Relaxed point defects in GaP (P63mc)

Each is one defect in a periodic cell, named by the atoms that it adds and removes. Nearby atoms may have rearranged, and its site needn't be the most stable one. Unless it was free, the lattice is the bulk crystal's, which may come from another functional.

One interstitial Ga atom (Ga25P24, charge +2, atomic moments summing to 0.7 μB), loosely relaxed in r2SCAN+rVV10:
49
Lattice="7.6644 0 -6.3182 -3.8322 6.6376 -6.3182 3.8322 6.6376 6.3182" pbc="T T T"
Ga 3.83 6.637 -11.378
Ga 3.864 4.356 -9.385
P 3.834 4.412 -7.056
P 1.89 7.721 -7.057
P 5.737 7.75 -7.066
Ga 3.806 2.197 -6.267
Ga 1.924 5.518 -6.282
Ga 5.721 5.545 -6.282
Ga 3.808 8.812 -6.29
Ga 7.667 8.828 -6.271
Ga -0.009 8.857 -6.272
P 3.83 2.24 -3.917
P 7.676 2.237 -3.924
P -1.893 5.538 -3.923
P 5.749 5.55 -3.934
P 1.943 5.556 -3.934
P 3.861 8.842 -3.941
P 7.682 8.833 -3.92
P 0.049 8.872 -3.921
P 5.773 12.179 -3.923
Ga 1.936 1.114 -3.132
Ga 5.704 1.159 -3.066
Ga 0.09 4.409 -3.139
Ga 3.849 4.444 -3.118
Ga 7.672 4.508 -3.136
Ga -1.832 7.795 -3.078
Ga 1.95 7.755 -3.116
Ga 5.77 7.75 -3.117
Ga 3.792 11.022 -3.14
Ga 0.019 11.075 -3.132
P 1.91 1.105 -0.76
P 3.802 4.418 -0.766
P 7.569 4.369 -0.794
P -0.015 4.505 -0.794
P 1.915 7.744 -0.764
P 5.747 7.722 -0.764
P 9.558 7.735 -0.764
P -0.015 11.042 -0.765
P 3.894 11.006 -0.794
Ga -0.021 2.326 -0.057
Ga 9.459 5.454 -0.061
Ga 2.007 12.095 -0.06
Ga 1.918 5.541 0.034
Ga 5.697 5.522 0.035
Ga 3.835 8.805 0.035
P 1.938 5.539 2.392
P 5.762 5.546 2.391
P 3.853 8.854 2.393
Ga 1.943 7.748 3.181

P in place of one Ga atom (Ga47P49, charge +2), relaxed in r2SCAN+rVV10:
96
Lattice="0 0 12.6364 11.4966 6.6376 0 0 13.2751 0" pbc="T T T"
Ga 3.84 2.269 0.038
Ga 1.97 5.509 0.045
Ga 5.77 5.542 0.024
Ga 0.003 8.825 0.025
Ga 3.833 8.847 0.016
Ga 7.658 8.9 0.046
Ga 1.875 12.129 0.046
Ga 9.528 12.146 0.037
Ga 5.729 12.179 0.025
Ga 7.666 15.484 0.017
Ga 9.623 18.77 0.038
P -0.001 2.212 2.256
P 3.851 2.225 2.376
P 1.936 5.54 2.384
P 5.751 5.529 2.378
P 0 8.852 2.379
P 3.832 8.851 2.374
P 7.649 8.859 2.384
P 1.915 12.149 2.384
P 5.752 12.17 2.379
P 9.562 12.177 2.375
P 7.667 15.485 2.375
P 9.581 18.784 2.376
Ga 9.536 7.715 3.126
Ga 11.494 11.114 3.124
Ga 1.96 14.357 3.125
Ga 3.841 4.429 3.193
Ga 5.732 7.735 3.181
Ga 1.915 7.759 3.181
Ga 3.845 11.055 3.181
Ga 7.656 11.067 3.193
Ga 5.759 14.375 3.182
Ga 9.58 14.393 3.181
Ga 7.652 17.689 3.181
Ga 11.493 17.691 3.194
P 1.908 1.11 5.487
P 0.003 4.412 5.486
P 3.834 4.426 5.544
P 1.917 7.74 5.538
P 5.749 7.743 5.537
P 9.589 7.749 5.489
P 0 11.058 5.546
P 3.829 11.063 5.538
P 7.661 11.06 5.545
P 5.75 14.382 5.539
P 9.579 14.377 5.538
P 7.666 17.696 5.538
Ga 0.003 2.211 6.272
Ga 3.828 2.21 6.315
Ga 1.914 5.525 6.32
Ga 5.755 5.532 6.329
Ga 9.583 5.536 6.316
Ga 0.002 8.842 6.33
Ga 3.834 8.849 6.334
Ga 7.671 8.845 6.321
Ga 1.915 12.173 6.319
Ga 5.745 12.17 6.33
Ga 9.587 12.16 6.315
Ga 7.668 15.485 6.34
P 0.001 2.211 8.638
P 3.824 2.207 8.693
P 1.91 5.524 8.699
P 5.751 5.533 8.688
P 9.582 5.543 8.694
P 0.003 8.849 8.69
P 7.677 8.844 8.7
P 3.834 8.851 8.698
P 1.914 12.179 8.699
P 5.749 12.167 8.69
P 9.592 12.16 8.693
P 7.667 15.487 8.705
Ga 1.889 1.12 9.449
Ga -0.001 4.393 9.449
Ga 3.836 4.425 9.467
Ga 7.662 4.43 9.481
Ga 1.913 7.742 9.48
Ga 5.749 7.74 9.481
Ga 9.607 7.757 9.455
Ga 3.832 11.066 9.48
Ga 7.662 11.063 9.468
Ga 5.744 14.377 9.48
Ga 9.585 14.377 9.479
Ga 11.492 17.696 9.469
P 3.857 4.441 11.832
P 7.685 4.447 11.845
P 1.906 7.707 11.843
P 5.783 7.75 11.845
P 0 11.033 11.833
P 3.809 11.086 11.843
P 7.638 11.071 11.833
P 9.592 14.346 11.843
P 5.713 14.389 11.844
P 1.825 1.155 11.888
P 0.002 4.322 11.886
P 9.673 7.795 11.892
P 0.007 2.214 12.635

Ga in place of one P atom (Ga49P47, charge -2), relaxed in r2SCAN+rVV10:
96
Lattice="0 0 12.6364 11.4966 6.6376 0 0 13.2751 0" pbc="T T T"
Ga 1.887 5.519 0.016
Ga 5.741 5.525 0.012
Ga 9.577 5.558 0.021
Ga 3.833 8.847 0.011
Ga 7.687 8.834 0.015
Ga 11.492 8.846 0.015
Ga 1.924 12.194 0.015
Ga 5.757 12.165 0.014
Ga 9.606 12.163 0.021
Ga 3.811 15.468 0.022
Ga 7.665 15.489 0.009
Ga 11.493 15.498 0.014
Ga 0.009 2.218 2.355
P 5.735 5.527 2.372
P 9.55 5.522 2.38
P 1.903 5.569 2.375
P 3.835 8.844 2.367
P 7.637 8.827 2.375
P 1.959 12.149 2.373
P 5.753 12.164 2.374
P 9.58 12.214 2.379
P 3.857 15.462 2.38
P 7.662 15.496 2.364
P 11.494 15.496 2.375
Ga 3.8 4.412 3.138
Ga 7.681 11.049 3.138
Ga 0.002 11.088 3.137
Ga 5.762 14.383 3.148
Ga 1.893 1.107 3.16
Ga 5.733 7.744 3.152
Ga 1.921 7.757 3.151
Ga 9.602 7.76 3.161
Ga 3.841 11.042 3.151
Ga 11.484 11.045 3.158
Ga 9.564 14.403 3.151
Ga 7.654 17.692 3.15
P 3.823 4.417 5.516
P 7.659 4.425 5.522
P 5.74 7.741 5.523
P 9.554 7.727 5.543
P 1.918 7.753 5.524
P 3.838 11.054 5.523
P 7.672 11.061 5.515
P 11.492 11.093 5.543
P 1.941 14.367 5.544
P 5.753 14.377 5.521
P 9.578 14.388 5.522
P 11.493 17.707 5.514
Ga 0.001 2.213 6.286
Ga 1.911 5.535 6.322
Ga 5.738 5.526 6.317
Ga 9.576 5.533 6.33
Ga 3.834 8.849 6.333
Ga 7.663 8.846 6.321
Ga 0 8.86 6.317
Ga 1.921 12.169 6.32
Ga 5.756 12.163 6.317
Ga 9.585 12.174 6.33
Ga 3.834 15.479 6.33
Ga 7.664 15.489 6.322
P 0.001 2.213 8.663
P 3.844 2.22 8.688
P 1.93 5.539 8.679
P 5.747 5.531 8.686
P 3.832 8.848 8.701
P 0 8.851 8.686
P 7.651 8.861 8.677
P 1.916 12.152 8.676
P 5.747 12.171 8.686
P 9.565 12.178 8.686
P 7.663 15.491 8.687
P 9.582 18.792 8.687
Ga 3.829 4.426 9.498
Ga 7.661 4.427 9.491
Ga 1.91 7.741 9.494
Ga 5.75 7.742 9.491
Ga 9.565 7.74 9.458
Ga 0 11.062 9.498
Ga 3.829 11.064 9.491
Ga 7.66 11.064 9.499
Ga 11.494 11.077 9.46
Ga 1.924 14.371 9.461
Ga 5.746 14.382 9.492
Ga 9.576 14.384 9.49
P 1.914 1.106 11.794
P 7.665 4.428 11.848
P 5.749 7.741 11.849
P 9.578 7.74 11.79
P 3.835 11.06 11.849
P 11.489 11.06 11.792
P 5.746 14.38 11.849
P 9.579 14.382 11.846
P 3.82 4.417 11.857
P 1.91 7.744 11.853
P 7.674 11.06 11.856
P 11.495 17.712 11.856
